Relaxed structures from a DFT study of C on As's site at the intrinsic stacking fault on (111) in GaAs (F-43m)

They can include metastable forms, forms that only their symmetry keeps from distorting, and reference structures, such as a clean host or a free molecule. Many lattices were held, and may come from another functional. Learned potentials proposed many of the starting structures, and made any amorphous part.

A periodic cell with the fault and a point defect at one site (95 As, 1 C and 96 Ga atoms, charge -1), relaxed in r2SCAN:
192
Lattice="12.0318 -6.9465 0 0 13.8931 0 0 0 26.2312" pbc="T T T"
As 10.028 -3.472 2.45
As 0 0.001 2.446
As 4.01 0 2.45
As 8.021 0.001 2.44
As 2.004 3.474 2.45
As 10.026 3.476 2.45
As 4.011 6.948 2.44
As 8.022 6.946 2.45
As 2.006 10.422 2.449
As 6.026 -3.478 2.452
As 6.006 3.469 2.452
As 0 6.959 2.452
Ga 8.032 -4.636 3.291
Ga 2.003 -1.155 3.278
Ga 6.018 -1.159 3.268
Ga 10.027 -1.153 3.268
Ga 0 2.314 3.278
Ga 4 2.311 3.291
Ga 8.018 2.316 3.268
Ga 2.005 5.793 3.268
Ga 6.014 5.788 3.268
Ga 10.029 5.791 3.278
Ga 0 9.276 3.291
Ga 4.014 9.262 3.268
As 2.002 -1.155 5.735
As 6.02 -1.16 5.722
As 10.028 -1.152 5.722
As 0 2.313 5.735
As 8.017 2.315 5.721
As 2.004 5.794 5.721
As 6.013 5.786 5.722
As 10.03 5.791 5.735
As 4.016 9.262 5.721
As 8.044 -4.643 5.753
As 3.988 2.303 5.753
As 0 9.289 5.753
Ga 4.012 -2.315 6.546
Ga 8.027 -2.316 6.549
Ga 6.012 1.155 6.549
Ga 10.026 1.165 6.549
Ga 0.001 4.633 6.546
Ga 4.006 4.63 6.549
Ga 8.02 4.631 6.546
Ga 2.007 8.111 6.549
Ga 6.021 8.102 6.549
Ga 10.055 -5.804 6.607
Ga 1.978 1.143 6.607
Ga 0 11.611 6.607
As 4.009 -2.315 8.992
As 8.03 -2.317 8.998
As 6.011 1.151 8.998
As 10.024 1.165 8.998
As 0.001 4.629 8.992
As 4.003 4.63 8.998
As 8.023 4.632 8.992
As 2.009 8.112 8.998
As 6.022 8.098 8.998
As 10.086 -5.823 9.07
As 1.947 1.123 9.07
As 0 11.645 9.07
Ga 6.018 -3.474 9.806
Ga 10.033 -3.488 9.827
Ga 3.996 0.003 9.827
Ga 8.022 0 9.823
Ga 2.001 3.458 9.827
Ga 6.015 3.472 9.806
Ga 10.037 3.485 9.827
Ga 0.001 6.948 9.806
Ga 4.012 6.947 9.823
Ga 8.038 6.949 9.827
Ga 1.996 10.432 9.827
Ga 0.001 0 10.227
As 10.07 -3.562 12.285
As 6.028 -3.481 12.271
C 0.001 -0.002 12.284
As 3.914 0.005 12.285
As 8.022 -0.001 12.289
As 1.963 3.384 12.285
As 6.005 3.465 12.271
As 10.081 3.553 12.285
As 4.011 6.945 12.289
As 0.001 6.958 12.271
As 8.119 6.951 12.285
As 1.952 10.499 12.285
Ga 1.675 0.965 12.968
Ga 10.358 7.911 12.967
Ga 0 11.957 12.968
Ga 8.063 -2.357 13.086
Ga 5.961 1.14 13.086
Ga 10.041 1.211 13.086
Ga 0 4.628 13.067
Ga 3.969 4.589 13.086
Ga 8.022 4.63 13.067
Ga 6.071 8.087 13.086
Ga 1.992 8.158 13.086
Ga 4.009 11.576 13.067
As 4.017 -2.321 15.544
As 1.958 1.128 15.484
As 0.001 4.636 15.544
As 8.016 4.626 15.544
As 10.076 8.074 15.484
As 0.001 11.631 15.485
As 8.034 -2.326 15.557
As 6.003 1.15 15.557
As 10.029 1.171 15.557
As 3.999 4.62 15.557
As 2.005 8.118 15.557
As 6.031 8.096 15.557
Ga 10.044 -3.51 16.34
Ga 3.974 0.002 16.34
Ga 1.99 3.437 16.34
Ga 10.05 3.503 16.34
Ga 8.06 6.948 16.34
Ga 1.985 10.449 16.34
Ga 6.02 -3.477 16.368
Ga 0.001 -0.002 16.425
Ga 8.022 -0.002 16.363
Ga 6.014 3.47 16.368
Ga 0.001 6.949 16.368
Ga 4.012 6.945 16.363
As 6.018 -3.476 18.829
As 10.031 -3.485 18.813
As 4 0 18.813
As 8.022 -0.002 18.826
As 2.002 3.461 18.813
As 6.015 3.471 18.829
As 10.034 3.48 18.813
As 0 6.946 18.829
As 4.011 6.945 18.826
As 8.033 6.947 18.813
As 1.999 10.427 18.813
As 0 -0.001 18.871
Ga 8.027 -4.635 19.643
Ga 6.009 -1.155 19.638
Ga 10.028 -1.168 19.638
Ga 4.007 2.311 19.644
Ga 8.029 2.319 19.638
Ga 2.005 5.779 19.638
Ga 6.024 5.791 19.638
Ga 0.001 9.266 19.643
Ga 4.004 9.265 19.638
Ga 2.009 -1.161 19.661
Ga 0.001 2.318 19.661
Ga 10.024 5.786 19.661
As 8.022 -4.632 22.107
As 2.009 -1.161 22.122
As 6.014 -1.158 22.105
As 10.027 -1.161 22.105
As 0 2.319 22.122
As 4.01 2.314 22.107
As 8.023 2.317 22.105
As 2.005 5.786 22.105
As 6.018 5.789 22.105
As 10.023 5.786 22.122
As 0 9.263 22.107
As 4.009 9.263 22.105
Ga 10.026 -5.789 22.937
Ga 4.014 -2.318 22.94
Ga 8.021 -2.316 22.928
Ga 2.007 1.158 22.937
Ga 6.017 1.158 22.928
Ga 10.027 1.157 22.928
Ga 0 4.634 22.94
Ga 4.011 4.631 22.928
Ga 8.018 4.629 22.94
Ga 2.006 8.103 22.928
Ga 6.016 8.104 22.928
Ga 0 11.576 22.937
As 10.026 -5.788 25.397
As 4.015 -2.317 25.402
As 8.022 -2.315 25.39
As 2.006 1.159 25.397
As 6.015 1.158 25.39
As 10.026 1.159 25.39
As 0 4.637 25.402
As 4.01 4.631 25.39
As 8.017 4.629 25.402
As 2.005 8.106 25.39
As 6.017 8.104 25.39
As 0 11.577 25.397
Ga 6.022 -3.476 26.224
Ga 10.026 -3.472 26.221
Ga 0 0.001 26.22
Ga 4.011 0.001 26.222
Ga 8.021 0.001 26.214
Ga 2.006 3.474 26.222
Ga 6.01 3.471 26.224
Ga 10.026 3.473 26.222
Ga 4.011 6.947 26.214
Ga 8.021 6.947 26.222
Ga 0 6.954 26.224
Ga 2.006 10.42 26.221

A periodic cell with the fault and a point defect at one site (95 As, 1 C and 96 Ga atoms, charge -1), relaxed in r2SCAN:
192
Lattice="12.0318 -6.9465 0 0 13.8931 0 0 0 26.2312" pbc="T T T"
As 6.018 -3.475 2.44
As 10.025 -3.473 2.433
As 4.011 -0.001 2.438
As 8.023 -0.002 2.441
As 2.005 3.473 2.438
As 6.017 3.473 2.433
As 10.025 3.472 2.441
As 0.001 6.948 2.441
As 4.01 6.947 2.441
As 8.02 6.944 2.441
As 2.005 10.417 2.432
As -0.001 13.892 2.438
Ga 8.024 -4.633 3.266
Ga 12.03 -4.631 3.26
Ga 6.016 -1.159 3.264
Ga 10.03 -1.16 3.266
Ga 4.013 2.316 3.261
Ga 8.019 2.313 3.266
Ga 2.006 5.788 3.264
Ga 6.014 5.786 3.266
Ga 10.027 5.788 3.264
Ga 0.001 9.264 3.266
Ga 4.011 9.265 3.266
Ga 2.006 12.733 3.26
As 8.027 -4.635 5.726
As 2.006 -1.159 5.72
As 6.016 -1.158 5.722
As 10.032 -1.161 5.726
As 0 2.315 5.72
As 4.012 2.315 5.72
As 8.016 2.312 5.725
As 2.005 5.788 5.722
As 6.011 5.785 5.725
As 10.027 5.788 5.721
As 0 9.268 5.726
As 4.011 9.268 5.725
Ga 8.023 -2.316 6.545
Ga 2.006 1.158 6.541
Ga 10.027 1.158 6.544
Ga 8.022 4.631 6.545
Ga 2.006 8.105 6.545
Ga 6.017 8.104 6.544
Ga 10.034 -5.793 6.558
Ga 4.011 -2.308 6.557
Ga 6.01 1.153 6.558
Ga 0.007 4.626 6.558
Ga 4.004 4.627 6.558
Ga 0.001 11.585 6.558
As 10.043 -5.794 9.015
As 4.008 -2.299 9.015
As 8.02 -2.314 8.997
As 2.006 1.158 8.995
As 6.001 1.152 9.015
As 10.027 1.158 8.997
As 0.013 4.62 9.015
As 3.998 4.62 9.015
As 8.024 4.632 8.997
As 2.006 8.102 8.997
As 6.016 8.104 8.997
As 0.004 11.594 9.015
Ga 6.012 -3.471 9.827
Ga 10.025 -3.472 9.827
Ga 8.017 0.003 9.827
Ga 6.018 3.474 9.826
Ga 10.032 3.476 9.827
Ga 0 6.941 9.827
Ga 4.012 6.941 9.827
Ga 8.026 6.95 9.827
Ga 2.006 10.418 9.827
Ga 0.026 0.015 9.884
Ga 3.985 0.015 9.884
Ga 2.006 3.443 9.884
As 6.009 -3.47 12.29
As 10.027 -3.474 12.285
As 8.015 0.004 12.29
As 6.015 3.473 12.285
As 10.033 3.476 12.29
As -0.001 6.939 12.29
As 4.011 6.94 12.29
As 8.027 6.951 12.29
As 2.005 10.421 12.285
As 0.056 0.032 12.359
As 3.954 0.033 12.359
As 2.005 3.409 12.359
Ga 10.04 -5.791 13.122
Ga 4.004 -2.302 13.121
Ga 8.021 -2.316 13.107
Ga 6.001 1.156 13.122
Ga 10.026 1.158 13.112
Ga 0.008 4.62 13.121
Ga 4.001 4.62 13.122
Ga 8.02 4.631 13.107
Ga 2.005 8.104 13.107
Ga 6.016 8.105 13.112
Ga 0.005 11.59 13.121
Ga 2.004 1.158 13.508
As 10.123 -5.793 15.579
As 8.011 -2.308 15.572
As 3.967 -2.228 15.579
C 2.004 1.158 15.567
As 5.92 1.154 15.58
As 10.027 1.159 15.577
As 0.053 4.551 15.579
As 3.958 4.551 15.58
As 8.033 4.638 15.571
As 2.006 8.093 15.572
As 6.016 8.105 15.577
As 0.044 11.664 15.579
Ga 0.33 0.191 16.25
Ga 3.68 0.192 16.248
Ga 2.006 3.092 16.248
Ga 10.03 -3.473 16.364
Ga 5.973 -3.435 16.373
Ga 7.968 0.02 16.373
Ga 6.014 3.473 16.364
Ga 10.07 3.511 16.373
Ga 0.011 6.892 16.373
Ga 4.001 6.892 16.373
Ga 8.075 6.967 16.373
Ga 2.006 10.424 16.364
As 0.041 0.024 18.749
As 3.969 0.025 18.748
As 2.005 3.426 18.748
As 6.007 -3.468 18.83
As 10.035 -3.478 18.83
As 8.013 0.006 18.83
As 6.008 3.469 18.83
As 10.036 3.478 18.83
As 0 6.938 18.83
As 4.011 6.938 18.831
As 8.029 6.953 18.83
As 2.006 10.431 18.83
Ga 8.024 -4.621 19.641
Ga 10.02 -1.164 19.641
Ga 2.006 -1.132 19.642
Ga 5.975 -1.133 19.595
Ga 0.022 2.304 19.643
Ga 3.99 2.304 19.642
Ga 8.019 2.325 19.641
Ga 2.006 5.742 19.596
Ga 6.023 5.783 19.641
Ga 10.068 5.813 19.596
Ga 0.01 9.261 19.641
Ga 4.002 9.261 19.641
As 8.019 -4.629 22.105
As 2.005 -1.156 22.106
As 10.023 -1.157 22.105
As 6 -1.149 22.074
As 0.001 2.315 22.106
As 4.01 2.315 22.106
As 8.023 2.318 22.105
As 2.005 5.771 22.075
As 6.019 5.789 22.105
As 10.042 5.798 22.075
As 0.001 9.259 22.105
As 4.01 9.259 22.105
Ga 10.029 -5.788 22.921
Ga 4.01 -2.314 22.92
Ga 8.008 -2.307 22.909
Ga 2.006 1.158 22.929
Ga 6.014 1.158 22.92
Ga 10.027 1.158 22.925
Ga 0.001 4.629 22.921
Ga 4.01 4.629 22.92
Ga 8.035 4.639 22.91
Ga 2.006 8.089 22.909
Ga 6.016 8.104 22.925
Ga 0.002 11.579 22.92
As 4.012 -2.317 25.384
As 8.015 -2.313 25.377
As 2.005 1.157 25.39
As 6.017 1.156 25.384
As 10.026 1.157 25.388
As 0 4.632 25.384
As 4.01 4.632 25.384
As 8.027 4.634 25.377
As 12.03 4.63 25.384
As 2.005 8.097 25.377
As 6.016 8.104 25.388
As 10.025 8.103 25.384
Ga 6.016 -3.474 26.21
Ga 10.023 -3.472 26.2
Ga 0 -0.001 26.209
Ga 4.011 -0.001 26.209
Ga 8.021 -0.001 26.21
Ga 2.005 3.473 26.209
Ga 6.019 3.475 26.2
Ga 10.026 3.473 26.21
Ga 0 6.946 26.21
Ga 4.011 6.946 26.21
Ga 8.021 6.946 26.21
Ga 2.005 10.415 26.2

A periodic cell with the fault and a point defect at one site (95 As, 1 C and 96 Ga atoms, charge -1), relaxed in r2SCAN:
192
Lattice="12.0318 -6.9465 0 0 13.8931 0 0 0 26.2312" pbc="T T T"
Ga 10.039 -3.479 0.017
Ga 0.004 0.002 0.003
Ga 4.01 0.002 0.002
Ga 2.007 3.471 0.002
Ga 6.007 3.468 0.017
Ga 2.007 10.432 0.017
As 6.02 -3.473 2.449
As 8.024 -0.003 2.449
As 10.025 3.473 2.449
As 0.003 6.949 2.449
As 4.01 6.948 2.449
As 8.022 6.944 2.449
As 10.049 -3.486 2.478
As 0.005 0.002 2.459
As 4.009 0.002 2.459
As 2.007 3.469 2.458
As 5.995 3.46 2.478
As 2.007 10.444 2.478
Ga 8.026 -4.633 3.274
Ga 6.016 -1.157 3.277
Ga 10.031 -1.159 3.275
Ga 2.007 -1.126 3.33
Ga 0.029 2.3 3.33
Ga 3.984 2.299 3.33
Ga 8.02 2.314 3.275
Ga 2.007 5.787 3.277
Ga 6.015 5.787 3.274
Ga 10.03 5.79 3.277
Ga 0.002 9.265 3.275
Ga 4.012 9.265 3.275
As 8.023 -4.632 5.725
As 6.003 -1.15 5.725
As 10.029 -1.159 5.726
As 8.02 2.314 5.726
As 2.006 5.773 5.725
As 6.015 5.787 5.726
As 10.04 5.796 5.725
As 0.001 9.263 5.726
As 4.011 9.264 5.726
As 2.006 -1.088 5.794
As 0.061 2.28 5.794
As 3.95 2.28 5.794
Ga 10.042 -5.771 6.548
Ga 8.011 -2.309 6.528
Ga 12.025 -2.337 6.549
Ga 6.002 1.176 6.549
Ga 10.027 1.158 6.545
Ga 4.019 4.609 6.549
Ga 8.033 4.638 6.528
Ga 2.006 8.091 6.528
Ga 6.017 8.104 6.544
Ga 0.024 11.581 6.548
Ga 3.989 11.582 6.549
Ga 2.005 1.157 6.942
As 10.121 -5.8 8.993
As 8.011 -2.311 8.98
As 3.971 -2.227 8.993
As 5.919 1.147 8.993
C 2.004 1.157 8.99
As 10.026 1.158 8.997
As 0.056 4.553 8.993
As 3.953 4.553 8.993
As 8.03 4.636 8.98
As 2.005 8.093 8.98
As 6.015 8.104 8.997
As 0.038 11.666 8.993
Ga 0.329 0.19 9.673
Ga 3.68 0.19 9.673
Ga 2.005 3.093 9.673
Ga 10.032 -3.476 9.77
Ga 5.977 -3.434 9.793
Ga 7.967 0.014 9.793
Ga 6.01 3.47 9.771
Ga 10.065 3.512 9.793
Ga 0.014 6.894 9.793
Ga 3.996 6.894 9.793
Ga 8.074 6.96 9.793
Ga 2.005 10.426 9.77
As 10.02 -3.471 12.249
As 0.046 0.027 12.19
As 3.96 0.028 12.191
As 2.004 3.418 12.191
As 6.019 3.476 12.249
As 2.004 10.415 12.249
As 6.004 -3.465 12.264
As 8.007 0.005 12.264
As 10.036 3.481 12.264
As 0 6.933 12.264
As 4.007 6.933 12.264
As 8.032 6.952 12.264
Ga 10.061 -5.794 13.052
Ga 3.994 -2.282 13.051
Ga 8.018 -2.315 13.08
Ga 2.003 1.157 13.137
Ga 5.977 1.152 13.051
Ga 10.024 1.157 13.078
Ga 0.021 4.601 13.051
Ga 3.986 4.601 13.051
Ga 8.021 4.632 13.08
Ga 2.003 8.102 13.08
Ga 6.014 8.104 13.077
Ga 0.012 11.611 13.052
As 10.036 -5.793 15.537
As 4.009 -2.304 15.536
As 6.005 1.154 15.536
As 0.008 4.625 15.537
As 4.001 4.625 15.537
As 0.001 11.59 15.537
As 8.023 -2.317 15.554
As 2.005 1.158 15.596
As 10.026 1.158 15.553
As 8.018 4.63 15.554
As 2.005 8.108 15.554
As 6.015 8.105 15.553
Ga 6.01 -3.468 16.367
Ga 10.035 -3.477 16.364
Ga 4.013 -0.001 16.39
Ga 8.014 0.003 16.368
Ga 2.005 3.478 16.39
Ga 6.007 3.469 16.364
Ga 10.031 3.479 16.368
Ga 0.001 6.941 16.367
Ga 4.009 6.941 16.368
Ga 8.028 6.949 16.368
Ga 12.029 6.946 16.39
Ga 2.005 10.43 16.364
As 6.015 -3.471 18.832
As 10.028 -3.474 18.829
As 4.014 -0.002 18.849
As 8.019 0.001 18.832
As 2.005 3.478 18.849
As 6.014 3.473 18.828
As 10.027 3.475 18.832
As 0.001 6.945 18.832
As 4.01 6.945 18.832
As 8.023 6.947 18.832
As 12.028 6.945 18.849
As 2.005 10.423 18.829
Ga 8.022 -4.63 19.653
Ga 12.03 -4.629 19.663
Ga 2.005 -1.159 19.663
Ga 6.019 -1.159 19.666
Ga 10.026 -1.158 19.653
Ga 4.012 2.317 19.662
Ga 8.021 2.317 19.653
Ga 2.005 5.794 19.666
Ga 6.016 5.789 19.653
Ga 10.023 5.787 19.667
Ga 0.001 9.263 19.653
Ga 4.01 9.263 19.653
As 8.023 -4.631 22.116
As 2.006 -1.158 22.123
As 6.021 -1.16 22.128
As 10.028 -1.158 22.116
As 0 2.316 22.123
As 4.012 2.316 22.122
As 8.02 2.316 22.116
As 2.006 5.794 22.128
As 6.016 5.788 22.116
As 10.023 5.787 22.128
As 0.001 9.263 22.116
As 4.011 9.264 22.116
Ga 10.027 -5.788 22.948
Ga 4.012 -2.315 22.948
Ga 2.007 1.158 22.945
Ga 6.017 1.158 22.947
Ga 10.027 1.158 22.94
Ga 0.001 4.632 22.947
Ga 4.012 4.632 22.947
Ga 6.017 8.105 22.94
Ga 0.001 11.577 22.948
Ga 8.028 -2.318 22.951
Ga 8.016 4.628 22.951
Ga 2.007 8.111 22.951
As 10.029 -5.79 25.406
As 4.012 -2.314 25.406
As 8.032 -2.321 25.41
As 2.007 1.158 25.402
As 6.016 1.157 25.406
As 10.028 1.158 25.398
As 0.003 4.631 25.406
As 4.011 4.631 25.406
As 8.013 4.626 25.41
As 2.007 8.116 25.41
As 6.017 8.104 25.398
As 0.001 11.579 25.406
Ga 6.02 -3.473 26.226
Ga 8.024 -0.002 26.226
Ga 10.026 3.473 26.226
Ga 0.003 6.949 26.226
Ga 4.011 6.949 26.226
Ga 8.021 6.945 26.226

A periodic cell with the fault and a point defect at one site (95 As, 1 C and 96 Ga atoms, charge -1), relaxed in r2SCAN:
192
Lattice="12.0318 -6.9465 0 0 13.8931 0 0 0 26.2312" pbc="T T T"
Ga 10.017 -3.494 0
Ga 3.997 0.02 0
Ga 2.015 3.453 0
Ga 10.05 3.477 0
Ga 8.036 6.966 0
Ga 1.982 10.424 0
Ga 0 0.001 0.388
As 10.082 -3.55 2.446
As 6.007 -3.468 2.437
C 0 0 2.437
As 3.915 -0.009 2.446
As 8.021 0.001 2.446
As 1.95 3.396 2.446
As 6.025 3.479 2.437
As 10.066 3.561 2.446
As 0 6.937 2.437
As 4.011 6.947 2.446
As 8.117 6.938 2.446
As 1.966 10.507 2.446
Ga 1.677 -0.967 3.116
Ga 0.001 1.937 3.116
Ga 10.355 5.979 3.116
Ga 8.028 -4.634 3.225
Ga 10.039 -1.21 3.239
Ga 5.964 -1.14 3.239
Ga 4.005 2.313 3.225
Ga 8.062 2.353 3.239
Ga 1.994 5.736 3.239
Ga 6.068 5.806 3.239
Ga 0 9.27 3.225
Ga 3.971 9.3 3.239
As 1.965 -1.134 5.616
As 0 2.269 5.616
As 10.067 5.813 5.616
As 8.031 -4.636 5.694
As 6.008 -1.152 5.697
As 10.026 -1.166 5.697
As 4.002 2.311 5.694
As 8.029 2.32 5.697
As 2.006 5.78 5.697
As 6.024 5.794 5.697
As 0 9.273 5.694
As 4.003 9.267 5.697
Ga 10.048 -5.8 6.509
Ga 3.971 -2.292 6.464
Ga 8.016 -2.322 6.507
Ga 1.985 1.147 6.508
Ga 6.013 1.167 6.507
Ga 10.036 1.157 6.507
Ga 0.001 4.586 6.465
Ga 4.017 4.625 6.507
Ga 8.061 4.655 6.465
Ga 1.997 8.104 6.507
Ga 6.02 8.114 6.507
Ga 0 11.602 6.508
As 3.996 -2.306 8.942
As 0 4.614 8.942
As 8.036 4.64 8.942
As 10.028 -5.789 8.971
As 8.019 -2.315 8.97
As 2.004 1.158 8.971
As 6.017 1.161 8.97
As 10.028 1.156 8.97
As 4.013 4.632 8.97
As 2.004 8.103 8.97
As 6.015 8.107 8.97
As 0 11.58 8.971
Ga 6.003 -3.465 9.781
Ga 10.028 -3.475 9.792
Ga 0 0.001 9.799
Ga 4.008 0.001 9.792
Ga 8.022 0.001 9.793
Ga 2.005 3.472 9.792
Ga 6.029 3.482 9.781
Ga 10.028 3.476 9.792
Ga 0 6.933 9.781
Ga 4.011 6.948 9.793
Ga 8.024 6.948 9.792
Ga 2.004 10.423 9.792
As 6.011 -3.47 12.26
As 10.027 -3.472 12.268
As 0 0.001 12.272
As 4.011 0 12.268
As 8.021 0.001 12.268
As 2.004 3.475 12.268
As 6.02 3.477 12.26
As 10.025 3.474 12.268
As 0 6.942 12.26
As 4.01 6.948 12.268
As 8.02 6.946 12.268
As 2.006 10.421 12.268
Ga 10.025 -5.788 13.098
Ga 4.01 -2.315 13.103
Ga 8.018 -2.316 13.095
Ga 2.006 1.159 13.098
Ga 6.015 1.161 13.095
Ga 10.028 1.157 13.095
Ga -0.001 4.631 13.103
Ga 4.012 4.631 13.095
Ga 8.02 4.632 13.103
Ga 2.002 8.104 13.095
Ga 6.015 8.108 13.095
Ga -0.001 11.577 13.098
As 10.026 -5.787 15.57
As 4.013 -2.315 15.576
As 8.021 -2.315 15.568
As 2.005 1.159 15.57
As 6.015 1.16 15.568
As 10.027 1.159 15.568
As 0 4.635 15.576
As 4.011 4.631 15.568
As 8.019 4.631 15.576
As 2.004 8.106 15.568
As 6.017 8.106 15.568
As 0 11.579 15.57
Ga 6.02 -3.474 16.403
Ga 10.026 -3.472 16.399
Ga 0 0.001 16.397
Ga 4.011 0.002 16.399
Ga 8.021 0.002 16.394
Ga 2.006 3.474 16.399
Ga 6.012 3.473 16.403
Ga 10.028 3.475 16.399
Ga 4.011 6.948 16.394
Ga 8.022 6.949 16.399
Ga 0 6.953 16.403
Ga 2.005 10.421 16.399
As 6.024 -3.477 18.862
As 10.027 -3.473 18.857
As 0 0.001 18.853
As 4.009 0 18.857
As 8.021 0.001 18.85
As 2.004 3.473 18.857
As 6.007 3.47 18.862
As 10.026 3.476 18.857
As 4.01 6.948 18.85
As 8.022 6.947 18.857
As 0 6.957 18.862
As 2.005 10.423 18.857
Ga 8.031 -4.636 19.698
Ga 2.003 -1.155 19.685
Ga 6.016 -1.158 19.678
Ga 10.027 -1.155 19.678
Ga 0 2.314 19.685
Ga 4.001 2.311 19.698
Ga 8.02 2.317 19.678
Ga 2.004 5.791 19.678
Ga 6.015 5.789 19.678
Ga 10.029 5.791 19.685
Ga 0 9.275 19.698
Ga 4.012 9.263 19.678
As 2.002 -1.155 22.141
As 6.016 -1.159 22.132
As 10.028 -1.155 22.132
As 0 2.313 22.141
As 8.019 2.317 22.132
As 2.003 5.791 22.132
As 6.015 5.787 22.132
As 10.029 5.792 22.141
As 4.013 9.264 22.132
As 8.042 -4.642 22.159
As 3.989 2.304 22.159
As 0 9.288 22.159
Ga 10.054 -5.803 23.012
Ga 4.009 -2.313 22.961
Ga 8.023 -2.316 22.956
Ga 1.978 1.143 23.011
Ga 6.013 1.158 22.957
Ga 10.027 1.162 22.956
Ga 0 4.63 22.961
Ga 4.008 4.63 22.956
Ga 8.023 4.633 22.961
Ga 2.005 8.108 22.956
Ga 6.019 8.105 22.956
Ga 0 11.61 23.012
As 3.997 -2.307 25.41
As 8.022 -2.316 25.407
As 6.014 1.159 25.407
As 10.027 1.16 25.407
As 0 4.617 25.41
As 4.01 4.631 25.407
As 8.034 4.639 25.41
As 2.004 8.106 25.407
As 6.018 8.105 25.407
As 10.086 -5.823 25.475
As 1.946 1.124 25.475
As 0 11.647 25.475
Ga 6.005 -3.466 26.214
Ga 8.022 0.001 26.224
Ga 6.027 3.481 26.214
Ga 0 6.935 26.214
Ga 4.011 6.948 26.224
